Relaxed structures from a DFT study of Al on Si's site next to a vacancy of O in Si2N2O (Cmc21)

They can include metastable forms, forms that only their symmetry keeps from distorting, and reference structures, such as a clean host or a free molecule. Many lattices were held, and may come from another functional. Learned potentials proposed many of the starting structures, and made any amorphous part.

A supercell with the defect (1 Al, 32 N, 15 O and 31 Si atoms, charge +1), relaxed in r2SCAN:
79
Lattice="8.8847 5.501 0 4.4423 -8.2515 4.8559 4.4423 2.7505 -9.7118" pbc="T T T"
Si 7.326 -0.835 -7.273
Si 6.011 1.901 -7.277
Si 11.761 1.909 -7.27
Si 10.459 4.664 -7.248
O 4.436 1.566 -7.017
O 8.894 4.329 -7.035
N 6.939 0.671 -6.526
N 10.805 0.693 -6.531
N 6.377 3.412 -6.518
N 11.416 3.439 -6.533
N 15.271 3.426 -6.531
N 10.8 6.194 -6.541
Al 11.334 -1.992 -4.901
Si 6.023 -1.909 -4.86
Si 7.317 0.841 -4.861
Si 10.43 0.88 -4.852
Si 16.226 0.881 -4.878
Si 5.997 3.572 -4.855
Si 11.778 3.59 -4.853
Si 10.447 6.329 -4.855
O 8.912 -4.344 -4.626
O 8.866 1.252 -4.625
O 13.345 3.936 -4.596
N 11.421 -3.546 -4.076
N 6.389 -3.43 -4.108
N 6.984 -0.684 -4.11
N 15.856 -0.655 -4.078
N 6.359 2.06 -4.098
N 11.399 2.088 -4.104
N 10.825 4.818 -4.114
N 10.775 -0.582 -4.036
Si 6.008 -3.571 -2.432
Si 11.752 -3.603 -2.415
Si 7.325 -0.841 -2.435
Si 10.445 -0.801 -2.386
Si 16.207 -0.813 -2.364
Si 6.011 1.885 -2.437
Si 11.761 1.919 -2.43
Si 10.485 4.668 -2.436
O 4.452 1.603 -2.157
O 13.331 1.563 -2.194
O 8.905 4.342 -2.17
O 8.882 -1.17 -2.115
N 6.955 -4.799 -1.676
N 6.358 -2.055 -1.693
N 11.395 -2.068 -1.686
N 1.963 0.675 -1.682
N 6.955 0.672 -1.671
N 6.456 3.423 -1.683
N 11.405 3.429 -1.676
N 10.828 0.701 -1.644
Si 7.31 -4.663 0.006
Si 2.877 -1.942 0.001
Si 5.991 -1.92 -0.019
Si 11.753 -1.916 -0.014
Si 7.349 0.749 -0.007
Si 1.6 0.763 0
Si 10.471 0.832 0.02
Si 6.568 3.475 -0.038
O 8.878 -4.318 0.266
O 4.434 -1.554 0.256
O 13.321 -1.587 0.262
O 8.888 1.178 0.265
N 6.973 -6.203 0.717
N 6.342 -3.43 0.714
N 11.39 -3.437 0.735
N 1.892 -0.75 0.75
N 6.955 -0.715 0.759
N 10.809 -0.693 0.752
N 6.418 2.038 0.763
N 11.418 2.051 0.764
Si 7.324 -6.33 2.399
Si 6.008 -3.559 2.388
Si 11.801 -3.542 2.379
Si 10.449 -0.83 2.426
O 4.451 -3.913 2.709
O 8.887 -1.18 2.697
N 6.973 -4.796 3.055
N 11.401 -2.068 3.174

A supercell with the defect (1 Al, 32 N, 15 O and 31 Si atoms, charge +1), relaxed in HSE06:
79
Lattice="8.8847 5.501 0 4.4423 -8.2515 4.8559 4.4423 2.7505 -9.7118" pbc="T T T"
Si 7.32 -0.834 -7.272
Si 6.016 1.905 -7.275
Si 11.756 1.91 -7.269
Si 10.463 4.668 -7.249
O 8.896 4.355 -7.055
O 4.439 1.589 -7.025
N 6.926 0.666 -6.52
N 10.814 0.687 -6.525
N 6.395 3.408 -6.512
N 11.401 3.434 -6.528
N 15.281 3.421 -6.526
N 10.816 6.19 -6.536
Al 11.316 -1.992 -4.9
Si 6.024 -1.913 -4.858
Si 7.313 0.838 -4.859
Si 10.43 0.877 -4.85
Si 16.225 0.878 -4.877
Si 6.002 3.57 -4.854
Si 11.775 3.587 -4.852
Si 10.452 6.328 -4.854
O 8.911 -4.359 -4.642
O 8.864 1.232 -4.634
O 13.343 3.914 -4.606
N 11.404 -3.541 -4.072
N 6.4 -3.428 -4.102
N 6.97 -0.682 -4.105
N 15.851 -0.653 -4.074
N 6.37 2.064 -4.092
N 11.385 2.092 -4.099
N 10.837 4.822 -4.11
N 10.785 -0.577 -4.03
Si 6.008 -3.571 -2.431
Si 11.75 -3.598 -2.415
Si 7.321 -0.84 -2.433
Si 10.446 -0.799 -2.384
Si 16.208 -0.81 -2.363
Si 6.014 1.889 -2.434
Si 11.757 1.92 -2.429
Si 10.489 4.671 -2.435
O 4.453 1.628 -2.163
O 13.329 1.578 -2.207
O 8.907 4.364 -2.179
O 8.88 -1.153 -2.127
N 6.943 -4.802 -1.671
N 6.367 -2.06 -1.689
N 11.382 -2.071 -1.681
N 1.978 0.671 -1.677
N 6.942 0.667 -1.666
N 6.473 3.42 -1.678
N 11.393 3.425 -1.671
N 10.838 0.697 -1.639
Si 7.31 -4.665 0.007
Si 2.873 -1.946 0.003
Si 5.992 -1.924 -0.019
Si 11.753 -1.918 -0.013
Si 7.346 0.744 -0.006
Si 1.601 0.76 0
Si 10.473 0.828 0.021
Si 6.587 3.474 -0.035
O 4.433 -1.578 0.247
O 13.324 -1.605 0.249
O 8.88 -4.335 0.253
O 8.888 1.155 0.256
N 6.965 -6.2 0.721
N 6.355 -3.428 0.719
N 11.381 -3.433 0.74
N 1.905 -0.746 0.755
N 6.94 -0.712 0.764
N 10.822 -0.691 0.757
N 6.435 2.042 0.767
N 11.402 2.054 0.769
Si 7.323 -6.327 2.401
Si 6.007 -3.558 2.387
Si 11.8 -3.539 2.38
Si 10.45 -0.829 2.427
O 4.448 -3.895 2.695
O 8.885 -1.162 2.682
N 6.956 -4.8 3.06
N 11.386 -2.073 3.179

A supercell with the defect (1 Al, 32 N, 15 O and 31 Si atoms, charge +1), relaxed in PBEsol:
79
Lattice="8.8847 5.501 0 4.4423 -8.2515 4.8559 4.4423 2.7505 -9.7118" pbc="T T T"
Si 7.336 -0.842 -7.275
Si 6.002 1.894 -7.281
Si 11.768 1.904 -7.272
Si 10.45 4.657 -7.248
O 4.433 1.523 -7
O 8.892 4.286 -7.005
N 10.772 6.199 -6.551
N 6.96 0.675 -6.536
N 10.788 0.696 -6.539
N 6.352 3.415 -6.53
N 11.436 3.443 -6.542
N 15.255 3.43 -6.539
Al 11.358 -1.989 -4.909
Si 6.02 -1.899 -4.861
Si 7.325 0.849 -4.864
Si 10.429 0.887 -4.855
Si 16.232 0.89 -4.879
Si 5.988 3.578 -4.858
Si 11.785 3.599 -4.855
Si 10.436 6.335 -4.857
O 8.914 -4.305 -4.599
O 8.869 1.289 -4.604
O 13.346 3.978 -4.574
N 11.454 -3.552 -4.089
N 6.371 -3.429 -4.116
N 7.004 -0.685 -4.119
N 15.861 -0.65 -4.082
N 6.341 2.058 -4.109
N 11.42 2.086 -4.113
N 10.802 4.815 -4.123
N 10.77 -0.582 -4.043
Si 6.003 -3.575 -2.434
Si 11.756 -3.61 -2.417
Si 7.333 -0.846 -2.437
Si 10.443 -0.806 -2.389
Si 16.208 -0.819 -2.365
Si 6.004 1.877 -2.442
Si 11.767 1.913 -2.433
Si 10.477 4.661 -2.438
O 13.332 1.524 -2.174
O 8.885 -1.208 -2.098
O 4.45 1.554 -2.14
O 8.901 4.3 -2.147
N 6.975 -4.792 -1.684
N 11.415 -2.065 -1.696
N 6.339 -2.048 -1.703
N 1.94 0.68 -1.692
N 6.976 0.677 -1.68
N 10.808 0.706 -1.652
N 6.428 3.428 -1.696
N 11.425 3.433 -1.684
Si 7.313 -4.656 0.005
Si 2.884 -1.935 -0.001
Si 5.985 -1.911 -0.022
Si 11.755 -1.909 -0.016
Si 1.597 0.77 -0.003
Si 7.354 0.758 -0.008
Si 10.464 0.841 0.019
Si 6.554 3.478 -0.044
O 8.875 -4.282 0.292
O 4.434 -1.511 0.279
O 13.317 -1.549 0.29
O 8.887 1.224 0.289
N 6.989 -6.208 0.705
N 6.318 -3.433 0.703
N 11.405 -3.439 0.724
N 1.87 -0.755 0.739
N 10.785 -0.696 0.743
N 6.977 -0.719 0.751
N 6.39 2.032 0.756
N 11.442 2.047 0.755
Si 7.33 -6.338 2.393
Si 6.006 -3.566 2.386
Si 11.804 -3.548 2.376
Si 10.445 -0.835 2.424
O 4.456 -3.954 2.736
O 8.889 -1.217 2.723
N 7.008 -4.788 3.041
N 11.42 -2.064 3.166

A supercell with the defect (1 Al, 32 N, 15 O and 31 Si atoms, charge +1), relaxed in RPBE:
79
Lattice="8.8847 5.501 0 4.4423 -8.2515 4.8559 4.4423 2.7505 -9.7118" pbc="T T T"
Si 7.347 -0.85 -7.275
Si 5.993 1.884 -7.283
Si 11.775 1.897 -7.271
Si 10.44 4.648 -7.248
O 4.426 1.472 -6.991
O 8.89 4.231 -6.983
N 11.461 3.451 -6.55
N 10.739 6.205 -6.558
N 6.986 0.681 -6.544
N 10.768 0.701 -6.547
N 6.322 3.42 -6.54
N 15.232 3.437 -6.548
Al 11.387 -1.985 -4.911
Si 6.014 -1.887 -4.862
Si 7.335 0.859 -4.865
Si 10.43 0.895 -4.855
Si 16.232 0.899 -4.879
Si 5.982 3.588 -4.86
Si 11.791 3.611 -4.855
Si 10.428 6.346 -4.855
O 8.911 -4.263 -4.577
O 8.874 1.33 -4.586
O 13.346 4.032 -4.561
N 11.485 -3.557 -4.099
N 6.346 -3.43 -4.124
N 7.028 -0.686 -4.127
N 15.861 -0.651 -4.087
N 10.768 -0.584 -4.051
N 6.321 2.056 -4.117
N 11.446 2.085 -4.121
N 10.776 4.812 -4.13
Si 5.998 -3.582 -2.434
Si 11.762 -3.62 -2.418
Si 7.342 -0.854 -2.438
Si 10.444 -0.814 -2.392
Si 16.206 -0.828 -2.366
Si 5.998 1.867 -2.443
Si 11.773 1.907 -2.432
Si 10.469 4.655 -2.437
O 13.333 1.476 -2.159
O 8.89 -1.257 -2.095
O 4.451 1.495 -2.128
O 8.897 4.251 -2.133
N 7 -4.787 -1.692
N 11.445 -2.06 -1.705
N 6.318 -2.043 -1.709
N 1.911 0.688 -1.699
N 7.005 0.684 -1.688
N 10.783 0.713 -1.66
N 6.388 3.436 -1.703
N 11.449 3.44 -1.692
Si 7.318 -4.646 0.004
Si 2.891 -1.924 0
Si 5.981 -1.901 -0.021
Si 11.761 -1.898 -0.016
Si 1.59 0.78 -0.001
Si 7.361 0.77 -0.007
Si 10.459 0.853 0.019
Si 6.527 3.481 -0.048
O 8.876 -4.234 0.309
O 4.436 -1.461 0.294
O 13.316 -1.495 0.31
O 8.886 1.272 0.307
N 7.012 -6.21 0.698
N 6.294 -3.437 0.697
N 11.429 -3.442 0.716
N 1.845 -0.759 0.731
N 7.004 -0.722 0.743
N 10.759 -0.698 0.734
N 6.355 2.028 0.747
N 11.47 2.043 0.747
Si 7.337 -6.345 2.393
Si 6.008 -3.576 2.388
Si 11.807 -3.557 2.376
Si 10.439 -0.841 2.424
O 8.89 -1.264 2.742
O 4.463 -4.004 2.753
N 7.051 -4.779 3.035
N 11.444 -2.058 3.157
